Relaxed structures from a DFT study of one Ne atom in organosilicate glass (SiCOH) with one methyl group to three Si (modelled as Si30C10O55H30)

They can include metastable forms, forms that only their symmetry keeps from distorting, and reference structures, such as a clean host or a free molecule. Many lattices were held, and may come from another functional. Learned potentials proposed many of the starting structures, and made any amorphous part.

A cell of the film with one added Ne (10 C, 30 H, 1 Ne, 55 O and 30 Si atoms), relaxed in r2SCAN+rVV10:
126
Lattice="11.9281 0.253 0.5191 0.2599 12.0237 -0.0703 0.5195 -0.0606 11.5323" pbc="T T T"
O 10.536 1.747 0.448
C 0.633 9.75 0.44
Si 4.733 11.132 0.407
O 6.257 11.681 0.376
O 1.076 1.069 0.619
H 11.861 10.76 0.59
H 12.115 9.016 0.792
O 3.519 0.234 1.096
O 5.16 7.243 1.206
O 8.585 7.341 1.172
Si 9.096 5.808 1.257
O 4.643 9.803 1.308
O 4.296 3.057 1.368
O 12.033 3.745 1.404
H 6.932 4.697 1.526
Si 12.021 5.354 1.629
Si 8.205 8.83 1.631
Si 2.109 0.629 1.777
O 10.527 5.805 2.044
H 8.257 3.679 2.107
C 7.88 4.707 2.074
Si 5.264 8.561 2.133
Si 1.014 9.972 2.226
O 1.107 5.51 2.276
H 10.041 0.552 2.356
O 6.822 8.822 2.481
O 9.372 9.487 2.509
O 1.753 11.408 2.517
O 1.989 8.788 2.73
O 2.404 1.862 2.78
Si 3.669 2.891 2.856
H 8.416 0.457 3.025
H 7.676 5.032 3.099
C 9.47 0.25 3.235
H 6.198 11.519 3.231
O 3.148 4.307 3.404
O 4.454 8.311 3.495
Si 10.015 10.513 3.593
Si 1.876 5.279 3.693
O 11.608 10.194 3.671
H 4.517 11.294 3.74
O 4.811 2.327 3.825
Si 2.887 8.236 3.966
H 9.779 0.878 4.079
C 5.521 11.555 4.092
O 2.472 6.69 4.218
H 0.385 3.575 4.64
H 7.622 1.829 4.68
H 5.842 10.784 4.802
Si 5.277 1.209 4.926
C 0.768 4.549 4.964
O 9.376 10.186 5.041
H 5.395 6.44 5.096
H 2.821 10.304 5.265
H 6.223 4.894 5.355
H 4.46 4.963 5.356
C 6.943 1.721 5.531
C 2.725 9.236 5.493
H 0.41 0.539 5.629
C 5.362 5.5 5.657
H 11.841 5.455 5.688
Ne 8.995 4.699 5.844
H 1.309 4.401 5.906
H 6.912 2.687 6.043
H 1.775 9.083 6.012
O 4.162 1.229 6.142
H 7.382 0.993 6.223
H 11.653 8.565 6.155
H 3.529 8.973 6.185
Si 9.717 9.987 6.608
C 0.477 0.613 6.721
H 10.26 7.616 6.688
C 10.821 8.54 6.865
H 0.898 1.589 6.97
H 1.437 11.869 6.995
O 10.321 11.355 7.23
O 8.27 9.738 7.303
Si 5.413 5.793 7.455
Si 3.994 1.321 7.731
O 9.794 1.935 7.745
O 6.871 6.415 7.866
O 4.245 6.83 7.937
H 11.228 8.491 7.88
Si 10.754 0.616 7.985
O 2.864 2.425 8.101
O 5.882 10.462 8.069
O 5.222 4.4 8.303
O 3.757 11.926 8.282
O 5.404 1.768 8.414
O 7.596 3.284 8.411
Si 7.336 9.959 8.57
O 3.55 9.298 8.657
Si 9.135 2.981 8.787
O 9.98 4.361 8.787
Si 6.072 3.159 8.915
Si 4.477 10.607 8.868
O 2 4.691 9.054
Si 3.547 7.735 9.081
O 9.056 6.775 9.309
Si 7.463 7.002 9.252
O 2.005 7.286 9.291
Si 2.332 3.159 9.428
O 7.124 8.571 9.369
O 11.632 6.287 9.542
O 10.811 0.403 9.62
O 7.977 11.018 9.618
Si 10.151 5.663 9.735
Si 1.185 5.949 9.673
O 0.984 2.443 9.977
O 9.152 2.331 10.272
O 4.764 10.75 10.443
O 6.001 3.2 10.539
O 6.71 6.281 10.498
O 4.373 7.583 10.47
O 3.391 3.029 10.648
Si 10.041 1.115 10.862
Si 8.15 11.089 11.229
O 9.926 5.228 11.272
O 1.07 5.787 11.276
Si 5.326 6.576 11.302
Si 4.698 3.593 11.422
H 2.061 9.747 11.36
Si 0.595 2.095 11.517
O 4.536 5.193 11.511
O 9.348 12.102 11.575
O 8.505 9.628 11.806

A cell of the film with one added Ne (10 C, 30 H, 1 Ne, 55 O and 30 Si atoms), relaxed in r2SCAN+rVV10:
126
Lattice="11.9281 0.253 0.5191 0.2599 12.0237 -0.0703 0.5195 -0.0606 11.5323" pbc="T T T"
Si 4.7 11.111 0.409
O 6.226 11.658 0.392
C 0.584 9.765 0.452
O 1.051 1.045 0.602
H 11.771 10.745 0.622
H 12.117 9.012 0.79
O 3.484 0.198 1.12
Si 9.05 5.788 1.247
O 5.146 7.206 1.221
O 8.554 7.327 1.174
O 4.299 3.004 1.334
O 4.608 9.763 1.281
O 11.99 3.708 1.407
H 6.885 4.671 1.457
Si 11.967 5.317 1.629
Si 8.174 8.819 1.624
Si 2.072 0.619 1.777
C 7.815 4.686 2.032
O 10.472 5.761 2.049
H 8.195 3.659 2.077
Si 5.235 8.539 2.128
Si 0.967 9.977 2.24
H 10.018 0.538 2.334
O 1.064 5.484 2.262
O 6.791 8.817 2.474
O 9.341 9.478 2.5
O 1.698 11.418 2.536
O 1.949 8.794 2.734
O 2.375 1.869 2.757
Si 3.662 2.873 2.82
H 8.385 0.454 2.983
H 7.579 5.01 3.051
C 9.436 0.245 3.21
H 6.153 11.479 3.234
O 3.17 4.314 3.326
O 4.417 8.302 3.489
Si 9.971 10.511 3.586
Si 1.872 5.242 3.652
O 11.562 10.189 3.686
H 4.468 11.264 3.739
O 4.785 2.301 3.805
Si 2.85 8.215 3.955
H 9.737 0.88 4.051
C 5.472 11.526 4.091
O 2.439 6.663 4.177
H 0.453 3.451 4.481
H 7.587 1.767 4.678
H 5.788 10.761 4.81
Si 5.234 1.184 4.915
C 0.801 4.406 4.891
O 9.31 10.194 5.026
H 5.337 6.458 5.104
H 2.871 10.254 5.292
H 6.163 4.91 5.352
H 4.4 4.982 5.361
C 6.9 1.688 5.526
C 2.686 9.194 5.496
H 0.383 0.558 5.617
H 11.851 5.258 5.667
C 5.304 5.516 5.66
H 1.347 4.19 5.815
H 6.876 2.666 6.013
H 1.703 9.106 5.965
O 4.11 1.22 6.122
H 11.609 8.593 6.131
H 7.325 0.973 6.238
H 3.432 8.862 6.224
H 10.223 7.619 6.63
Si 9.666 9.991 6.59
C 0.447 0.615 6.71
Ne 1.415 6.592 6.737
C 10.771 8.545 6.832
H 0.86 1.59 6.975
H 1.411 11.871 6.974
O 10.286 11.354 7.204
O 8.226 9.741 7.299
Si 5.369 5.793 7.461
Si 3.953 1.311 7.713
O 9.767 1.931 7.728
H 11.168 8.482 7.849
O 6.831 6.409 7.865
Si 10.721 0.61 7.966
O 4.206 6.822 7.968
O 2.831 2.421 8.089
O 5.835 10.443 8.061
O 5.188 4.387 8.287
O 3.718 11.917 8.268
O 5.371 1.756 8.383
O 7.567 3.273 8.383
Si 7.291 9.951 8.566
O 3.509 9.289 8.684
Si 9.106 2.975 8.769
O 9.948 4.357 8.775
Si 6.044 3.144 8.886
Si 4.436 10.602 8.867
O 1.972 4.687 9.055
Si 3.515 7.728 9.118
Si 7.432 6.994 9.247
O 9.027 6.771 9.295
Si 2.303 3.152 9.42
O 1.977 7.281 9.353
O 7.09 8.562 9.365
O 11.603 6.282 9.534
O 10.771 0.387 9.599
O 7.924 11.012 9.617
Si 10.12 5.658 9.723
Si 1.148 5.936 9.683
O 0.956 2.435 9.97
O 9.123 2.322 10.254
O 4.735 10.768 10.437
O 5.982 3.179 10.509
O 6.691 6.269 10.498
O 4.357 7.576 10.496
O 3.368 3.015 10.634
Si 10.006 1.099 10.843
Si 8.112 11.075 11.226
O 9.891 5.222 11.259
O 1.007 5.751 11.278
Si 5.31 6.553 11.311
Si 4.685 3.567 11.4
H 2.002 9.821 11.366
Si 0.565 2.069 11.505
O 4.525 5.167 11.506
O 9.31 12.093 11.559
O 8.48 9.613 11.795
O 11.027 1.659 11.959
